Relaxed structures: Zr5S8

One point defect at a time was put into Zr5S8: Zr vacancy (site 1 of 3); Zr vacancy (site 2 of 3); Zr vacancy (site 3 of 3). The perfect cell has 26 atoms. Its lattice was held, and the atoms relaxed.

Zr5S8 (C2/m), relaxed in r2SCAN (VASP):
{"group": "C2/m", "cell": {"a": 12.273, "b": 7.294, "c": 8.732, "beta": 133.88}, "sites": [["S", "4i", 0.0352, 0, 0.33], ["S", "4i", 0.0418, 0.5, 0.3351], ["S", "8j", 0.2087, 0.2469, 0.1706], ["Zr", "2a", 0, 0, 0], ["Zr", "4h", 0, 0.2601, 0.5], ["Zr", "4i", 0.2415, 0.5, 0.993]]}

Zr5S8 (C2/m), relaxed in PBEsol (VASP):
{"group": "C2/m", "cell": {"a": 12.264, "b": 7.146, "c": 8.654, "beta": 134.45}, "sites": [["S", "4i", 0.0391, 0, 0.3322], ["S", "4i", 0.0427, 0.5, 0.3341], ["S", "8j", 0.2074, 0.2491, 0.1713], ["Zr", "2a", 0, 0, 0], ["Zr", "4h", 0, 0.2589, 0.5], ["Zr", "4i", 0.243, 0.5, 0.9938]]}

A neutral Zr vacancy (site 1 of 3) in Zr5S8 (C2/m), 26-atom cell, relaxed in r2SCAN (VASP):
{"group": "P2/m", "cell": {"a": 8.732, "b": 7.294, "c": 8.849, "beta": 91.46}, "sites": [["S", "2m", 0.2071, 0, 0.5351], ["S", "2m", 0.2985, 0, 0.9689], ["S", "2n", 0.2065, 0.5, 0.5394], ["S", "2n", 0.2948, 0.5, 0.961], ["S", "4o", 0.0408, 0.2484, 0.2135], ["S", "4o", 0.4579, 0.2511, 0.2905], ["Zr", "1h", 0.5, 0.5, 0.5], ["Zr", "2j", 0.5, 0.2527, 0], ["Zr", "2k", 0, 0.2422, 0.5], ["Zr", "2m", 0.2403, 0, 0.2489], ["Zr", "2n", 0.2434, 0.5, 0.2437]]}

A neutral Zr vacancy (site 1 of 3) in Zr5S8 (C2/m), 26-atom cell, relaxed in PBEsol (VASP):
{"group": "P2/m", "cell": {"a": 8.654, "b": 7.146, "c": 8.755, "beta": 90.43}, "sites": [["S", "2m", 0.209, 0, 0.5362], ["S", "2m", 0.2963, 0, 0.9653], ["S", "2n", 0.208, 0.5, 0.542], ["S", "2n", 0.2924, 0.5, 0.9589], ["S", "4o", 0.0378, 0.2492, 0.2111], ["S", "4o", 0.4585, 0.2498, 0.2916], ["Zr", "1h", 0.5, 0.5, 0.5], ["Zr", "2j", 0.5, 0.2523, 0], ["Zr", "2k", 0, 0.2427, 0.5], ["Zr", "2m", 0.2395, 0, 0.2479], ["Zr", "2n", 0.2427, 0.5, 0.2436]]}

A neutral Zr vacancy (site 2 of 3) in Zr5S8 (C2/m), 26-atom cell, relaxed in r2SCAN (VASP):
25
Lattice="0 7.2939 0 -6.0612 0 6.2857 6.2113 0 6.3026" pbc="T T T"
Zr 0 7.198 0
S -1.632 0.007 2.038
S -1.537 3.642 2.103
Zr -3.031 1.909 3.143
Zr -3.031 5.403 3.143
Zr 3.106 1.739 3.151
S 1.582 0.1 4.202
S 1.665 3.622 4.291
S 4.66 1.768 5.248
S -1.503 1.857 5.207
S -1.461 5.44 5.208
S 4.684 5.507 5.286
Zr 2.989 7.247 6.119
Zr 3.227 3.685 6.239
Zr 0.075 3.642 6.294
Zr -3.077 3.685 6.349
Zr -2.839 7.247 6.469
S -4.51 1.768 7.34
S -4.534 5.507 7.302
S 1.653 1.857 7.381
S 1.611 5.44 7.38
S -1.515 3.622 8.298
S -1.432 0.1 8.386
S 1.687 3.642 10.485
S 1.782 0.007 10.55

A neutral Zr vacancy (site 2 of 3) in Zr5S8 (C2/m), 26-atom cell, relaxed in PBEsol (VASP):
25
Lattice="0 7.1459 0 -6.0628 0 6.1747 6.2012 0 6.1802" pbc="T T T"
Zr 0 7.031 0
S -1.601 0.007 2.012
S -1.517 3.564 2.059
Zr 3.101 1.721 3.09
Zr -3.031 1.861 3.087
Zr -3.031 5.293 3.087
S 1.571 0.085 4.119
S 1.636 3.562 4.189
S 4.673 1.747 5.147
S -1.476 1.805 5.107
S -1.446 5.347 5.1
S 4.679 5.377 5.153
Zr 2.995 7.109 6.017
Zr 3.204 3.603 6.137
Zr -3.066 3.603 6.218
Zr 0.069 3.58 6.177
Zr -2.857 7.109 6.338
S -4.535 1.747 7.208
S 1.614 1.805 7.248
S -4.541 5.377 7.202
S 1.585 5.347 7.255
S -1.432 0.085 8.236
S -1.498 3.562 8.166
S 1.74 0.007 10.343
S 1.656 3.564 10.296

A neutral Zr vacancy (site 3 of 3) in Zr5S8 (C2/m), 26-atom cell, relaxed in r2SCAN (VASP):
25
Lattice="0 7.2939 0 -6.0612 0 6.2857 6.2113 0 6.3026" pbc="T T T"
S -1.552 0 2.054
S -1.54 3.647 2.105
Zr -3 1.865 3.205
Zr -3 5.429 3.205
S 1.626 0 4.212
S 1.694 3.647 4.235
S -1.51 1.883 5.234
S -1.51 5.411 5.234
S 4.681 1.773 5.254
S 4.681 5.521 5.254
Zr -3.111 3.647 6.22
Zr 0.002 3.647 6.233
Zr -5.813 0 6.285
Zr 3.083 0 6.289
Zr 3.236 3.647 6.336
S -4.597 1.861 7.407
S 1.638 1.865 7.359
S -4.597 5.433 7.407
S 1.638 5.429 7.359
S -1.502 0 8.44
S -1.525 3.647 8.351
Zr -2.936 1.705 9.367
Zr -2.936 5.589 9.367
S 1.68 0 10.433
S 1.658 3.647 10.449

A neutral Zr vacancy (site 3 of 3) in Zr5S8 (C2/m), 26-atom cell, relaxed in PBEsol (VASP):
25
Lattice="0 7.1459 0 -6.0628 0 6.1747 6.2012 0 6.1802" pbc="T T T"
S -1.509 0 2.035
S -1.513 3.573 2.057
Zr -3.005 1.823 3.122
Zr -3.005 5.323 3.122
S 1.61 0 4.148
S 1.651 3.573 4.139
S -1.515 1.817 5.149
S 4.703 1.755 5.149
S -1.515 5.329 5.149
S 4.703 5.391 5.149
Zr -3.119 3.573 6.108
Zr -0.009 3.573 6.109
Zr -5.81 0 6.169
Zr 3.107 0 6.18
Zr 3.214 3.573 6.213
S 1.611 1.815 7.221
S 1.611 5.331 7.221
S -4.618 1.841 7.292
S -4.618 5.304 7.292
S -1.505 3.573 8.205
S -1.511 0 8.26
Zr -2.937 1.682 9.223
Zr -2.937 5.464 9.223
S 1.638 0 10.207
S 1.629 3.573 10.249
